Relaxed crystal structures

BiGa2OF7 (Imm2), relaxed in r2SCAN:
{"group": "Imm2", "cell": {"a": 5.9, "b": 7.218, "c": 7.317}, "sites": [["Bi", "2a", 0, 0, 0], ["Ga", "4c", 0.2466, 0, 0.4572], ["O", "2a", 0, 0, 0.2912], ["F", "2a", 0, 0, 0.6398], ["F", "2b", 0, 0.5, 0.1263], ["F", "2b", 0, 0.5, 0.7893], ["F", "8e", 0.2498, 0.2396, 0.9799]]}

BiPo2O5F (P3m1), relaxed in r2SCAN:
{"group": "P3m1", "cell": {"a": 3.874, "c": 9.823}, "sites": [["Bi", "1a", 0, 0, 0.99], ["Po", "1c", "2/3", "1/3", 0.3608], ["Po", "1b", "1/3", "2/3", 0.6735], ["O", "1a", 0, 0, 0.2893], ["O", "1a", 0, 0, 0.7548], ["O", "1c", "2/3", "1/3", 0.5939], ["F", "1c", "2/3", "1/3", 0.108], ["O", "1b", "1/3", "2/3", 0.923], ["O", "1b", "1/3", "2/3", 0.4462]]}

NbTc2Sb (Fm-3m), relaxed in r2SCAN:
{"group": "Fm-3m", "cell": {"a": 6.376}, "sites": [["Sb", "4a", 0, 0, 0], ["Nb", "4b", 0.5, 0.5, 0.5], ["Tc", "8c", 0.25, 0.25, 0.25]]}

AcBiOF4 (P3m1), relaxed in r2SCAN:
{"group": "P3m1", "cell": {"a": 4.203, "c": 7.428}, "sites": [["Ac", "1b", "1/3", "2/3", 0], ["Bi", "1c", "2/3", "1/3", 0.4245], ["O", "1c", "2/3", "1/3", 0.1431], ["F", "1a", 0, 0, 0.917], ["F", "1a", 0, 0, 0.4216], ["F", "1b", "1/3", "2/3", 0.3391], ["F", "1b", "1/3", "2/3", 0.6822]]}

BiAtO2 (R-3m), relaxed in r2SCAN:
{"group": "R-3m", "cell": {"a": 3.879, "c": 19.64}, "sites": [["At", "3a", 0, 0, 0], ["Bi", "3b", 0, 0, 0.5], ["O", "6c", 0, 0, 0.1171]]}

PbBiOF3 (P4/nmm), relaxed in r2SCAN:
{"group": "P4/nmm", "origin": 2, "cell": {"a": 4.049, "c": 11.818}, "sites": [["O", "2a", 0.75, 0.25, 0], ["Bi", "2c", 0.25, 0.25, 0.103], ["F", "4f", 0.75, 0.25, 0.2406], ["Pb", "2c", 0.25, 0.25, 0.6298], ["F", "2b", 0.75, 0.25, 0.5]]}

BiOF (P4/nmm), relaxed in r2SCAN:
{"group": "P4/nmm", "origin": 2, "cell": {"a": 3.979, "c": 5.764}, "sites": [["O", "2a", 0.75, 0.25, 0], ["Bi", "2c", 0.25, 0.25, 0.2152], ["F", "2b", 0.75, 0.25, 0.5]]}

BiPoONF2 (Pmm2), relaxed in r2SCAN:
{"group": "Pmm2", "cell": {"a": 4.036, "b": 3.839, "c": 5.823}, "sites": [["N", "1a", 0, 0, 0.015], ["O", "1d", 0.5, 0.5, 0.0403], ["Po", "1b", 0, 0.5, 0.2174], ["Bi", "1c", 0.5, 0, 0.7982], ["F", "1a", 0, 0, 0.5092], ["F", "1d", 0.5, 0.5, 0.5125]]}
